Relaxed surfaces of CdSnAs2 (I-42d)

Miller indices refer to the conventional cell with roughly a = 6.1 Å, c = 11.9 Å. A slab's termination, or an adsorbate's site, needn't be the most stable one. Unless it was free, the lattice is the bulk crystal's, which may come from another functional.

A (110) slab (12 As, 6 Cd and 6 Sn atoms), relaxed in r2SCAN+rVV10:
24
Lattice="7.3808 0 0 -2.312 7.0094 0 0 0 25.2269" pbc="T T F"
As -1.172 6.128 6.756
As 3.692 2.738 7.108
Cd 3.356 0.141 7.705
Sn 6.007 3.798 7.693
Cd -2.157 6.846 9.138
As 0.125 2.506 9.356
Sn 2.575 3.459 9.36
As 2.687 6.08 9.458
As 3.799 2.576 11.518
As -1 6.119 11.455
Cd -1.093 3.467 11.55
Sn 1.479 6.966 11.61
Sn -2.211 6.966 13.617
As 0.109 2.576 13.709
Cd 2.597 3.467 13.677
As 2.691 6.119 13.772
As -1.004 6.08 15.769
As 3.816 2.506 15.871
Sn -1.115 3.459 15.867
Cd 1.533 6.846 16.089
Cd 7.046 0.141 17.522
Sn 2.317 3.798 17.534
As 0.002 2.738 18.119
As 2.518 6.128 18.471

A (100) slab (16 As, 8 Cd and 8 Sn atoms), relaxed in r2SCAN+rVV10:
32
Lattice="6.1165 0 0 0 11.9617 0 0 0 26.6131" pbc="T T F"
As 1.087 9.557 7.155
As 5.395 7.863 7.288
Sn 0.498 5.909 8.763
Sn 3.155 8.781 8.767
Cd 0.412 11.39 8.885
Cd 2.468 3.819 9.128
As 1.456 1.54 10.139
As 4.71 4.68 10.186
As 4.422 10.593 10.206
As 1.701 7.455 10.488
Cd 6.094 9.081 11.621
Sn 6.011 3.01 11.72
Sn 2.973 0.107 11.784
Cd 3.206 5.935 11.97
As 4.474 1.604 13.27
As 1.494 4.45 13.313
As 4.7 7.585 13.343
As 1.565 10.431 13.3
Cd 5.969 11.916 14.643
Sn 0.085 6.088 14.829
Sn 3.164 8.991 14.893
Cd 3.081 3.1 14.992
As 1.357 1.475 16.125
As 4.753 4.612 16.407
As 4.465 10.661 16.427
As 1.602 7.521 16.474
Cd 0.59 9.8 17.485
Cd 2.646 5.409 17.728
Sn 6.02 2.801 17.846
Sn 2.56 11.89 17.85
As 3.78 1.882 19.325
As 1.971 3.576 19.458

A (001) slab (24 As, 12 Cd and 12 Sn atoms), relaxed in r2SCAN+rVV10:
48
Lattice="6.1165 0 0 0 12.2331 0 0 0 32.3226" pbc="T T F"
As 4.019 2.279 7.087
As 2.131 3.896 7.1
Sn 0.005 3.088 8.595
Cd 3.402 0.525 8.906
Cd 2.65 5.671 8.922
Sn 5.323 8.401 8.89
As 4.736 10.733 9.979
As 1.469 7.696 10.129
As 1.389 1.541 10.238
As 4.76 4.693 10.208
Cd 3.125 9.257 11.548
Cd 3.122 3.082 11.582
Sn 0.03 12.146 11.707
Sn 0.111 6.147 11.773
As 4.596 1.472 13.132
As 4.604 7.67 13.147
As 1.624 4.581 13.2
As 1.595 10.664 13.183
Cd 0.024 3.02 14.617
Sn 3.128 6.123 14.672
Cd 0.03 9.157 14.687
Sn 3.087 12.228 14.677
As 4.63 4.568 16.147
As 1.57 1.529 16.161
As 1.61 7.646 16.161
As 4.63 10.724 16.175
Sn 3.087 3.063 17.646
Cd 0.03 6.134 17.636
Cd 0.024 0.038 17.706
Sn 3.128 9.168 17.65
As 1.595 4.628 19.14
As 1.624 10.71 19.122
As 4.596 1.586 19.191
As 4.604 7.621 19.175
Sn 0.111 9.144 20.55
Sn 0.03 3.146 20.616
Cd 3.122 12.209 20.74
Cd 3.125 6.034 20.774
As 1.389 1.517 22.085
As 4.76 10.598 22.115
As 1.469 7.595 22.193
As 4.736 4.558 22.344
Cd 3.402 2.534 23.416
Sn 5.323 6.89 23.432
Cd 2.65 9.621 23.401
Sn 0.005 12.204 23.728
As 4.019 0.78 25.235
As 2.131 11.395 25.222

A (103) slab (32 As, 16 Cd and 16 Sn atoms), relaxed in r2SCAN+rVV10:
64
Lattice="6.1165 0 0 0 21.9041 0 0 0 27.7408" pbc="T T F"
As 4.402 0.266 7.699
As 2.512 6.103 7.749
As 1.568 10.67 8.044
Sn 5.328 19.708 8.157
As 1.291 15.161 8.413
Sn 2.99 8.536 8.568
Cd 5.545 2.361 8.699
As 4.296 4.825 8.936
Cd 2.713 12.987 8.862
As 1.596 19.622 9.238
Cd 0.33 6.302 9.44
Cd 2.708 17.11 9.392
Sn 2.912 21.847 9.809
As 4.967 8.428 10.176
Sn 0.159 10.666 10.273
As 1.492 2.114 10.389
As 4.723 12.742 10.553
Sn 0.14 14.874 10.713
As 4.686 16.97 11.142
Sn 3.093 4.102 11.171
Cd 0.024 19.198 11.392
As 1.548 6.088 11.76
As 4.513 21.3 11.855
Cd 3.177 8.138 12.168
As 1.632 10.268 12.408
Cd 6.116 1.412 12.457
Cd 3.232 12.368 12.723
As 1.619 14.476 12.873
As 4.621 3.475 13.198
Sn 3.167 16.55 13.243
As 1.608 18.679 13.471
Sn 0.003 5.552 13.777
Sn 3.061 20.801 13.964
As 4.666 7.674 14.27
As 1.563 0.974 14.543
Sn 0.108 9.804 14.498
As 4.678 11.877 14.868
Cd 0.174 13.985 15.018
Cd 3.057 3.038 15.284
As 4.69 16.086 15.333
Cd 0.119 18.216 15.573
As 1.455 5.054 15.886
As 4.606 20.266 15.981
Cd 3.082 7.155 16.349
Sn 0.034 0.348 16.57
As 1.627 9.383 16.599
Sn 3.198 11.48 17.028
As 1.665 13.612 17.188
As 4.55 2.336 17.351
Sn 3.217 15.687 17.468
As 1.909 17.926 17.565
Sn 5.971 4.507 17.932
Cd 5.767 9.244 18.348
Cd 3.388 20.052 18.3
As 4.655 6.732 18.503
As 1.238 21.528 18.805
Cd 5.771 13.367 18.879
Cd 2.487 2.089 19.042
Sn 6.048 17.818 19.173
As 4.349 11.193 19.328
Sn 2.27 6.646 19.583
As 4.626 15.684 19.697
As 1.343 4.183 20.042
As 5.57 20.251 19.992

A (101) slab (24 As, 12 Cd and 12 Sn atoms), relaxed in r2SCAN+rVV10 with the first 22 atoms held:
48
Lattice="7.3808 0 0 -2.312 11.1335 0 0 0 30.7176" pbc="T T F"
As -0.046 1.701 11.934
As 2.489 7.268 11.934
Cd 4.846 1.154 12.636
Cd 0 6.721 12.636
As 3.645 3.408 13.317
As -1.202 8.974 13.317
Cd 1.156 2.834 13.997
Cd 3.69 8.401 13.997
As -0.066 5.07 14.7
As 2.469 10.637 14.7
Sn 4.846 4.514 15.359
Sn 0 10.081 15.359
As 1.09 1.157 16.04
As 3.625 6.724 16.04
Sn 6.002 0.628 16.72
Sn 1.156 6.194 16.72
As 4.801 2.855 17.379
As -0.046 8.422 17.379
Cd 2.312 2.308 18.082
Cd 4.846 7.874 18.082
As 1.11 4.562 18.762
As 3.645 10.128 18.762
As 6.203 2.687 7.613
As 1.919 6.59 7.971
Cd 6.963 0.357 8.135
Cd -0.492 7.204 8.82
Cd 3.978 2.091 8.878
As 2.281 4.321 9.106
As 5.172 9.26 9.229
Sn 2.578 8.588 9.714
Sn -0.098 3.388 9.908
As 1.366 11.071 10.417
As 6.052 5.55 10.659
Sn 3.585 5.048 11.302
Sn -1.09 10.606 11.276
Cd 1.212 9.439 19.437
Cd 5.973 4.071 19.518
As 2.402 0.572 20.106
As 4.69 6.296 20.262
Sn 7.287 0.217 20.779
Sn 2.205 5.618 20.845
As 0.778 7.748 21.417
Sn 3.507 2.34 21.66
As 6.591 2.636 21.707
As 1.366 3.651 22.529
Cd 2.717 8.949 22.494
Sn 5.779 7.191 22.612
As 5.024 9.821 22.931

A (211) slab (16 As, 8 Cd and 8 Sn atoms), relaxed in r2SCAN+rVV10 with the first 12 atoms held:
32
Lattice="7.3808 0 0 -0.2224 11.3689 0 0 0 24.6918" pbc="T T F"
Cd 6.002 5.66 10.523
As 3.514 6.476 10.878
Cd 4.846 1.596 11.19
As 2.358 2.425 11.513
Sn 3.468 8.901 11.856
As 0.999 9.705 12.169
Sn 2.312 4.837 12.523
As 7.224 5.628 12.867
Cd 1.156 0.773 13.19
As 6.048 1.59 13.544
Cd 7.158 8.078 13.856
As 4.67 8.908 14.179
As 2.359 4.008 7.392
Sn 4.984 4.336 7.358
As 0.883 0.075 8.007
As 6.882 7.293 8.571
Cd 3.006 10.831 8.646
Cd 1.785 6.142 8.828
Sn 1.15 2.5 9.153
As 6.014 3.176 9.485
Sn -0.11 9.548 9.748
As 4.849 10.481 10.315
Sn 6.006 3.936 14.631
As 3.491 4.938 14.906
Sn 4.745 11.345 15.187
Cd 2.848 7.522 15.45
As 2.556 0.841 15.506
Cd 1.826 3.302 16.089
As 0.554 8.053 16.513
Sn 0.705 10.569 16.536
As 6.806 3.161 17.1
As 6.323 0.739 17.391

A (102) slab (20 As, 10 Cd and 10 Sn atoms), relaxed in r2SCAN+rVV10:
40
Lattice="6.1165 0 0 0 17.1094 0 0 0 22.9664" pbc="T T F"
As 4.51 2.23 6.8
As 4.362 14.936 6.895
As 4.665 6.375 6.993
As 4.501 10.526 7.107
Cd 5.696 17.093 7.546
Cd 5.746 12.852 7.596
Sn 5.801 4.155 7.744
Sn 5.876 8.476 7.853
Cd 3.325 2.045 9.209
Sn 3.218 14.937 9.196
As 1.664 17.064 9.208
Cd 3.22 6.279 9.291
Sn 3.135 10.677 9.349
As 1.65 12.81 9.282
As 1.651 4.156 9.423
As 1.715 8.461 9.486
Cd 0.052 12.799 11.378
As 4.663 14.968 11.43
Sn 0.174 17.041 11.361
As 4.728 2.043 11.483
As 4.663 6.227 11.536
As 4.665 10.597 11.483
Sn 0.174 4.154 11.605
Cd 0.052 8.396 11.588
As 1.715 12.734 13.481
As 1.651 17.039 13.544
Sn 3.135 10.518 13.618
As 1.65 8.384 13.684
Cd 3.22 14.916 13.676
Cd 3.325 2.041 13.758
As 1.664 4.131 13.759
Sn 3.218 6.258 13.771
Sn 5.876 12.719 15.113
Sn 5.801 17.04 15.223
Cd 5.696 4.102 15.42
Cd 5.746 8.343 15.37
As 4.501 10.669 15.859
As 4.665 14.819 15.974
As 4.362 6.259 16.072
As 4.51 1.856 16.167

A (312) slab (24 As, 12 Cd and 12 Sn atoms), relaxed in r2SCAN+rVV10 with the first 16 atoms held:
48
Lattice="7.3808 0 0 -2.7568 16.4727 0 0 0 24.0638" pbc="T T F"
Cd 4.846 0.711 10.871
Cd 6.002 4.83 10.871
Sn -0.222 8.948 10.871
Sn 0.934 13.066 10.871
As 2.358 1.478 11.324
As 4.69 9.673 11.338
As -1.535 13.809 11.309
As 3.514 5.578 11.353
Sn 2.312 3.694 12.711
Sn 3.468 7.812 12.711
Cd 4.624 11.93 12.711
Cd -1.601 16.049 12.711
As 0.999 8.555 13.149
As 6.048 0.324 13.193
As -0.157 4.419 13.179
As 2.135 12.697 13.164
As 4.44 12.156 7.234
As 3.33 7.959 7.266
As 2.226 3.735 7.433
As -1.877 16.222 7.436
Sn 4.811 3.714 7.556
Sn 5.323 6.591 7.819
Cd 0.471 15.488 7.942
Cd -0.717 11.37 8.017
Cd 3.772 10.063 8.827
Cd 2.41 5.988 8.93
Sn 4.729 14.123 8.918
Sn 1.226 1.894 8.994
As 6.103 2.564 9.495
As -0.087 6.74 9.48
As 1.188 10.763 9.551
As 2.287 14.889 9.565
Sn 6.109 2.565 14.622
Cd 1.138 10.741 14.624
Sn 2.053 14.889 14.606
Cd -0.175 6.597 14.758
As 3.64 3.403 14.95
As -1.31 11.63 14.93
As 4.574 7.53 15.11
As -0.469 15.6 15.074
Sn 4.229 10.085 15.749
Cd 1.953 1.593 15.901
Cd 2.772 5.748 15.984
Sn -1.485 13.636 16.689
As 3.14 13.797 16.825
As -0.067 2.933 16.938
As 2.395 11.468 16.941
As 0.452 5.359 17.043

A (101) slab (24 As, 12 Cd and 12 Sn atoms), relaxed in r2SCAN+rVV10 with the first 24 atoms held:
48
Lattice="7.3808 0 0 -2.312 11.1335 0 0 0 31.3983" pbc="T T F"
Cd 4.846 1.154 11.955
Cd 0 6.721 11.955
As 3.645 3.408 12.636
As -1.202 8.974 12.636
Cd 1.156 2.834 13.317
Cd 3.69 8.401 13.317
As -0.066 5.07 14.019
As 2.469 10.637 14.019
Sn 4.846 4.514 14.678
Sn 0 10.081 14.678
As 1.09 1.157 15.359
As 3.625 6.724 15.359
Sn 6.002 0.628 16.04
Sn 1.156 6.194 16.04
As 4.801 2.855 16.699
As -0.046 8.422 16.699
Cd 2.312 2.308 17.401
Cd 4.846 7.874 17.401
As 1.11 4.562 18.082
As 3.645 10.128 18.082
Cd 6.002 3.988 18.762
Cd 1.156 9.555 18.762
As 2.246 0.657 19.465
As 4.781 6.224 19.465
As 1.773 6.985 7.518
As 2.308 4.72 8.335
Cd -0.64 7.629 8.308
As 5.096 9.638 8.438
Sn 2.711 8.809 9.301
As 3.797 0.02 9.688
Sn 0.28 3.699 9.707
As 6.015 5.629 9.904
Sn -0.923 10.543 10.5
Sn 3.59 5.117 10.674
As 0.034 1.628 11.207
As 2.475 7.306 11.398
Sn 7.2 0.112 20.123
Sn 2.344 5.55 20.141
As 0.976 7.755 20.74
As 5.795 2.238 20.761
Sn -1.509 7.388 21.585
Sn 3.479 1.258 21.731
As 2.193 3.685 22.068
Cd 2.534 9.285 22.061
As 5.024 9.798 22.341
Cd -0.442 3.893 22.426
Cd 3.959 4.973 23.313
As -1.2 6.008 23.802
